Relaxed surfaces of LiRb3Zn2Mo4O16 (I-42d)

Miller indices refer to the conventional cell with roughly a = 11.9 Å, c = 11.9 Å. A slab's termination, or an adsorbate's site, needn't be the most stable one. Unless it was free, the lattice is the bulk crystal's, which may come from another functional.

A (312) slab (6 Li, 24 Mo, 96 O, 18 Rb and 12 Zn atoms), relaxed in r2SCAN with the first 111 atoms held:
156
Lattice="10.2889 0 0 3.0914 25.6403 0 0 0 28.9852" pbc="T T F"
O 10.932 9.672 11.128
O 11.084 15.708 11.107
O 0.639 1.185 11.167
O 6.552 21.183 11.176
Rb 3.395 11.45 11.263
Zn 8.466 21.007 11.254
O 2.443 3.476 11.371
O 3.854 20.076 11.381
O 4.083 23.775 11.533
O 9.284 22.678 11.745
O 4.083 8.521 11.788
Zn 5.295 0.879 12.041
O 9.864 7.227 11.997
Mo 1.975 1.952 12.099
O 6.475 10.473 12.131
Rb 3.422 16.906 12.099
O 3.383 0.841 12.261
O 6.343 18.068 12.345
O 5.882 2.671 12.426
O 4.798 5.314 12.421
Mo 10.464 8.752 12.543
O 8.972 19.708 12.58
O 9.304 4.013 12.683
O 8.351 16.076 12.662
Rb 8.539 12.77 12.769
Zn 10.265 15.977 12.827
O 3.217 13.8 13.129
Rb 8.743 1.112 13.228
Rb 6.944 7.522 13.228
Li 5.144 13.932 13.228
Li 3.345 20.342 13.228
Mo 4.658 23.544 13.224
O 6.385 23.518 13.187
Mo 9.803 23.551 13.232
O 9.228 25.258 13.224
O 11.529 23.584 13.263
O 9.128 9.576 13.426
Mo 6.943 16.88 13.446
O 11.706 20.424 13.372
Mo 5.397 4.068 13.455
Rb 1.877 5.406 13.605
O 1.584 8.446 13.623
Zn 3.495 8.669 13.614
O 11.62 11.782 13.624
O 10.85 17.639 13.601
O 1.375 2.294 13.682
O 5.654 15.729 13.734
Mo 10.347 19.365 13.692
O 10.771 14.492 13.942
O 4.12 22 13.856
Mo 1.857 13.345 14.136
O 3.984 10.381 14.344
O 3.988 18.869 14.305
O 4.14 24.904 14.284
Zn 8.72 4.563 14.431
O 6.805 4.74 14.354
Rb 6.74 20.646 14.441
O 5.788 12.672 14.549
O 4.108 3.632 14.558
O 4.337 7.331 14.71
O 9.265 22.723 14.68
O 9.538 6.234 14.923
O 7.428 17.717 14.965
Zn 8.64 10.076 15.218
O 2.92 16.424 15.175
Rb 3.676 0.463 15.277
Mo 5.32 11.148 15.276
O 9.82 19.669 15.308
O 6.729 10.038 15.438
O 6.597 1.624 15.523
O 9.227 11.867 15.604
O 8.143 14.511 15.598
Mo 3.52 17.948 15.721
O 9.226 3.264 15.758
O 11.696 25.273 15.84
O 2.36 13.21 15.86
Rb 11.884 21.966 15.946
Zn 3.322 25.173 16.005
O 6.562 22.997 16.306
Li 3.599 3.898 16.406
O 1.494 7.14 16.441
Mo 4.912 7.1 16.401
O 6.638 7.074 16.365
Mo 10.056 7.108 16.41
O 9.482 8.814 16.402
Rb 1.799 10.309 16.406
Rb 10.289 16.719 16.406
Li 8.49 23.129 16.406
O 1.671 3.98 16.55
Mo 7.197 0.437 16.624
Mo 8.743 13.264 16.632
O 12.473 18.772 16.603
O 0.814 1.195 16.779
Rb 5.222 14.603 16.782
O 4.929 17.643 16.801
Zn 6.841 17.866 16.792
O 4.676 20.979 16.801
Mo 10.601 2.922 16.869
O 4.72 11.491 16.859
O 8.999 24.926 16.911
O 4.374 5.557 17.033
O 3.827 23.689 17.12
Mo 5.202 22.542 17.314
O 4.394 8.46 17.462
O 10.151 13.936 17.531
O 7.329 19.578 17.522
Rb 6.993 4.203 17.618
Zn 1.776 13.759 17.609
O 7.453 12.828 17.736
O 9.133 21.869 17.726
O 9.519 6.28 17.858
O 7.192 0.192 7.852
O 11.412 14.584 8.44
O 9.391 23.4 8.883
Rb 10.217 7.579 9.187
O 2.759 8.851 9.242
O 4.54 21.719 9.187
O 5.569 19.078 9.29
Mo 10.041 24.961 9.288
O 4.839 6.888 9.394
O 5.653 10.546 9.482
O 10.199 4.631 9.955
Rb 6.645 23.814 9.991
Zn 6.551 6.725 10.055
Mo 11.798 14.363 10.087
O 8.394 11.166 10.172
Mo 5.145 20.445 10.219
O 11.638 24.666 10.19
O 5.702 0.139 10.311
Li 1.738 4.775 10.271
Mo 3.499 7.707 10.281
O 7.46 8.353 10.306
Li 10.244 11.27 10.267
O 3.244 14.397 10.309
Rb 12.149 21.895 10.417
O 8.379 2.521 10.484
Mo 6.983 10.142 10.495
O 2.236 6.528 10.632
O 7.462 5.25 10.675
O 11.183 12.778 10.681
Zn 13.282 25.165 10.783
Mo 8.835 4.106 10.939
O 7.611 1.297 18.076
Mo 8.748 20.328 18.408
O 10.144 3.309 18.478
O 2.796 15.008 18.52
Zn 11.966 18.768 18.451
O 10.189 19.201 18.47
Rb 1.892 5.682 18.802
O 5.662 22.377 18.988
O 5.275 16.279 19.355
O 2.895 17.908 19.51
Mo 3.581 16.201 19.685
Rb 5.361 19.813 19.73
O 8.204 20.539 20.01
O 3.377 15.695 21.286

A (312) slab (6 Li, 24 Mo, 96 O, 18 Rb and 12 Zn atoms), relaxed in r2SCAN with the first 111 atoms held:
156
Lattice="10.2889 0 0 3.0914 25.6403 0 0 0 28.9852" pbc="T T F"
O 0.639 1.185 9.84
O 10.932 9.672 9.801
O 11.084 15.708 9.78
O 6.552 21.183 9.85
Rb 3.395 11.45 9.937
Zn 8.466 21.007 9.927
O 2.443 3.476 10.044
O 3.854 20.076 10.054
O 4.083 23.775 10.206
O 9.284 22.678 10.418
O 4.083 8.521 10.461
Zn 5.295 0.879 10.714
O 9.864 7.227 10.67
Mo 1.975 1.952 10.772
O 6.475 10.473 10.804
Rb 3.422 16.906 10.773
O 3.383 0.841 10.934
O 6.343 18.068 11.018
O 5.882 2.671 11.099
O 4.798 5.314 11.094
Mo 10.464 8.752 11.216
O 8.351 16.076 11.336
O 8.972 19.708 11.253
O 9.304 4.013 11.356
Rb 8.539 12.77 11.442
Zn 10.265 15.977 11.501
O 3.217 13.8 11.802
Rb 8.743 1.112 11.902
Rb 6.944 7.522 11.902
Li 5.144 13.932 11.902
Li 3.345 20.342 11.902
Mo 4.658 23.544 11.897
O 6.385 23.518 11.861
Mo 9.803 23.551 11.906
O 11.529 23.584 11.936
O 9.228 25.258 11.898
O 11.706 20.424 12.045
Mo 5.397 4.068 12.128
O 9.128 9.576 12.099
Mo 6.943 16.88 12.119
Rb 1.877 5.406 12.278
O 1.584 8.446 12.296
Zn 3.495 8.669 12.288
O 11.62 11.782 12.297
O 10.85 17.639 12.274
O 1.375 2.294 12.355
O 5.654 15.729 12.407
Mo 10.347 19.365 12.365
O 4.12 22 12.529
O 10.771 14.492 12.616
Mo 1.857 13.345 12.81
O 6.805 4.74 13.027
O 3.984 10.381 13.017
O 3.988 18.869 12.978
O 4.14 24.904 12.957
Zn 8.72 4.563 13.104
Rb 6.74 20.646 13.114
O 4.108 3.632 13.232
O 5.788 12.672 13.222
O 4.337 7.331 13.384
O 9.265 22.723 13.353
O 9.538 6.234 13.596
O 7.428 17.717 13.639
O 2.92 16.424 13.848
Zn 8.64 10.076 13.891
Mo 5.32 11.148 13.95
Rb 3.676 0.463 13.95
O 9.82 19.669 13.982
O 6.729 10.038 14.112
O 6.597 1.624 14.196
O 9.227 11.867 14.277
O 8.143 14.511 14.272
O 9.226 3.264 14.431
Mo 3.52 17.948 14.394
O 2.36 13.21 14.533
O 11.696 25.273 14.513
Rb 11.884 21.966 14.619
Zn 3.322 25.173 14.678
O 6.638 7.074 15.038
O 6.562 22.997 14.979
Li 3.599 3.898 15.079
O 1.494 7.14 15.114
Mo 4.912 7.1 15.075
Mo 10.056 7.108 15.083
O 9.482 8.814 15.075
Rb 1.799 10.309 15.079
Rb 10.289 16.719 15.079
Li 8.49 23.129 15.079
O 1.671 3.98 15.223
Mo 7.197 0.437 15.297
Mo 8.743 13.264 15.305
O 12.473 18.772 15.276
O 0.814 1.195 15.452
Mo 10.601 2.922 15.543
O 4.72 11.491 15.532
Rb 5.222 14.603 15.455
O 4.929 17.643 15.474
Zn 6.841 17.866 15.465
O 4.676 20.979 15.475
O 8.999 24.926 15.585
O 4.374 5.557 15.706
O 3.827 23.689 15.793
Mo 5.202 22.542 15.987
O 4.394 8.46 16.135
O 10.151 13.936 16.205
O 7.329 19.578 16.195
Rb 6.993 4.203 16.292
Zn 1.776 13.759 16.282
O 7.453 12.828 16.409
O 9.133 21.869 16.399
O 9.519 6.28 16.531
O 7.175 0.188 6.524
O 11.353 14.525 7.127
O 9.389 23.395 7.559
Rb 10.165 7.577 7.876
O 2.732 8.869 7.924
O 4.538 21.714 7.862
O 5.57 19.073 7.965
Mo 10.039 24.956 7.961
O 4.791 6.883 8.054
O 5.624 10.519 8.157
O 10.199 4.61 8.627
Zn 6.485 6.665 8.747
Rb 6.64 23.815 8.663
O 8.388 11.075 8.805
Mo 11.76 14.334 8.773
Li 1.74 4.784 8.948
Li 10.235 11.263 8.923
Mo 5.147 20.442 8.893
O 11.644 24.666 8.85
O 5.701 0.125 8.992
Mo 3.472 7.72 8.956
O 7.385 8.301 9.008
O 3.209 14.339 8.969
Rb 12.151 21.893 9.095
O 8.383 2.498 9.169
Mo 6.954 10.102 9.167
O 7.46 5.222 9.341
O 2.21 6.545 9.322
O 11.123 12.775 9.41
Zn 13.279 25.165 9.455
Mo 8.836 4.088 9.612
O 7.61 1.298 16.749
Zn 11.966 18.767 17.126
O 10.186 19.188 17.124
Mo 8.751 20.325 17.077
O 10.144 3.309 17.151
O 2.782 15.028 17.185
Rb 1.894 5.685 17.474
O 5.663 22.379 17.661
O 5.268 16.28 18.021
O 2.902 17.926 18.193
Mo 3.575 16.21 18.354
Rb 5.367 19.817 18.409
O 8.217 20.531 18.682
O 3.372 15.695 19.952
